Relaxed structures: P63/mmc Zr(10-11) on R-3m NaLuS2(0001)

4 cells of Zr(10-11) on 6 of NaLuS2(0001), with [1-210] along [1-100]; the film is strained by +3.4% and −1.0% in the plane and −1.1% along its normal. The learned potential PET-MAD placed the film on the substrate, for up to three pairs of terminations. DFT then relaxed up to 6 Å on each side of the interface, with the rest of the substrate held and the rest of the film rigid, and the same atoms of each slab alone.

The interface (Lu18Na18S36Zr40), relaxed in r2SCAN+rVV10:
112
Lattice="-5.7972 -3.347 0 5.7972 -10.0411 0 0 0 44.8" pbc="T T F"
Na 1.907 -10.055 7.193
Na -0.026 -6.708 7.193
Na -1.958 -3.361 7.193
S -0.007 -11.159 8.604
S -1.94 -7.812 8.604
S 1.935 -7.807 8.562
S -3.872 -4.465 8.604
S 0.003 -4.46 8.562
S -1.93 -1.113 8.562
Lu 1.908 -12.283 10.09
Lu -0.024 -8.936 10.09
Lu 3.878 -8.919 10.061
Lu -1.957 -5.589 10.09
Lu 1.946 -5.572 10.061
Lu 0.013 -2.224 10.061
S 1.944 -10.032 11.558
S 0.012 -6.685 11.558
S 3.851 -6.701 11.564
S 1.918 -3.354 11.564
S -1.921 -3.338 11.558
S -0.014 -0.007 11.564
Na 0 -11.157 13.339
Na -1.932 -7.81 13.339
Na 1.932 -7.81 13.339
Na -3.865 -4.463 13.339
Na 0 -4.463 13.339
Na -1.932 -1.116 13.339
S 0 -8.925 15.131
S 3.865 -8.925 15.131
S -1.932 -5.578 15.131
S 1.932 -5.578 15.131
S -3.865 -2.231 15.131
S 0 -2.231 15.131
Lu 1.932 -10.041 16.609
Lu 0 -6.694 16.609
Lu 3.865 -6.694 16.609
Lu -1.932 -3.347 16.609
Lu 1.932 -3.347 16.609
Lu 0 0 16.609
S 0 -11.157 18.087
S -1.932 -7.81 18.087
S 1.932 -7.81 18.087
S -3.865 -4.463 18.087
S 0 -4.463 18.087
S -1.932 -1.116 18.087
Na 0 -8.925 19.878
Na 3.865 -8.925 19.878
Na -1.932 -5.578 19.878
Na 1.932 -5.578 19.878
Na -3.865 -2.231 19.878
Na 0 -2.231 19.878
S 3.826 -6.655 21.644
S -0.021 -0.031 21.615
S 1.96 -10.004 21.656
S -0.009 -6.668 21.75
S -1.921 -3.386 21.693
S 1.902 -3.398 21.7
Lu -0.027 -11.145 23.037
Lu -3.914 -4.522 23.129
Lu -1.908 -1.133 23.104
Lu -1.952 -7.803 23.186
Lu 1.951 -7.783 23.173
Lu -0.02 -4.454 23.255
S 1.845 -12.317 24.417
S -0.002 -8.984 24.567
S 3.936 -8.853 24.636
S -2.038 -5.562 24.693
S -0.028 -2.24 24.717
S 1.996 -5.569 24.766
Na 2.038 -10.207 25.748
Na -0.084 -6.801 26.002
Na -2.194 -3.152 26.026
Zr 4.071 -7.792 27.378
Zr 2.579 -5.258 27.549
Zr 0.296 -3.291 27.786
Zr -2.884 -5.523 27.918
Zr 1.036 -9.278 28.185
Zr 1.04 -12.364 28.28
Zr 4 -10.549 28.468
Zr -0.232 -6.204 28.881
Zr -1.945 -3.323 29.869
Zr -1.118 -8.99 30.017
Zr 2.167 -7.531 30.123
Zr 0.73 -1.331 30.147
Zr 4.947 -8.659 30.637
Zr 0.964 -4.48 30.578
Zr 2 -10.601 30.762
Zr -2.4 -6.219 30.834
Zr 0.106 -7.044 32.588
Zr 3.004 -5.37 32.588
Zr -4.242 -2.86 32.588
Zr -1.343 -1.187 32.588
Zr -0.023 -10.169 33.056
Zr 2.876 -8.495 33.056
Zr -1.472 -4.311 33.056
Zr 1.426 -2.638 33.056
Zr 2.362 -10.959 34.991
Zr 5.261 -9.285 34.991
Zr -1.986 -6.775 34.991
Zr 0.913 -5.101 34.991
Zr 0.773 -8.191 35.544
Zr 3.672 -6.518 35.544
Zr -3.575 -4.008 35.544
Zr -0.676 -2.334 35.544
Zr 0.345 -10.829 37.312
Zr 3.244 -9.156 37.312
Zr -1.104 -4.972 37.312
Zr 1.794 -3.298 37.312
Zr -1.281 -8.01 37.789
Zr 1.618 -6.337 37.789
Zr -2.73 -2.153 37.789
Zr 0.169 -0.479 37.789

The strained slab of P63/mmc Zr(10-11) alone (Zr40), relaxed in r2SCAN+rVV10:
40
Lattice="-5.7972 -3.347 0 5.7972 -10.0411 0 0 0 23.04" pbc="T T F"
Zr 1.31 -9.309 6.537
Zr 4.207 -7.637 6.541
Zr -3.039 -5.127 6.541
Zr -0.143 -3.453 6.537
Zr 1.141 -12.379 6.997
Zr 4.033 -10.709 6.997
Zr -0.31 -6.522 6.997
Zr 2.583 -4.852 6.997
Zr -0.753 -9.086 8.816
Zr 2.145 -7.409 8.817
Zr -2.204 -3.227 8.817
Zr 0.695 -1.555 8.816
Zr 1.998 -10.522 9.355
Zr 4.897 -8.85 9.356
Zr -2.35 -6.341 9.356
Zr 0.548 -4.665 9.355
Zr 0.024 -7.103 11.284
Zr 2.923 -5.43 11.284
Zr -4.324 -2.919 11.284
Zr -1.425 -1.246 11.284
Zr -0.105 -10.228 11.753
Zr 2.794 -8.555 11.753
Zr -1.554 -4.371 11.753
Zr 1.345 -2.697 11.753
Zr 2.28 -11.018 13.687
Zr 5.179 -9.344 13.687
Zr -2.068 -6.834 13.687
Zr 0.831 -5.161 13.687
Zr 0.692 -8.251 14.241
Zr 3.59 -6.577 14.241
Zr -3.656 -4.067 14.241
Zr -0.758 -2.394 14.241
Zr 0.264 -10.889 16.008
Zr 3.162 -9.215 16.008
Zr -1.186 -5.031 16.008
Zr 1.713 -3.358 16.008
Zr -1.362 -8.069 16.485
Zr 1.536 -6.396 16.485
Zr -2.811 -2.212 16.485
Zr 0.087 -0.538 16.485
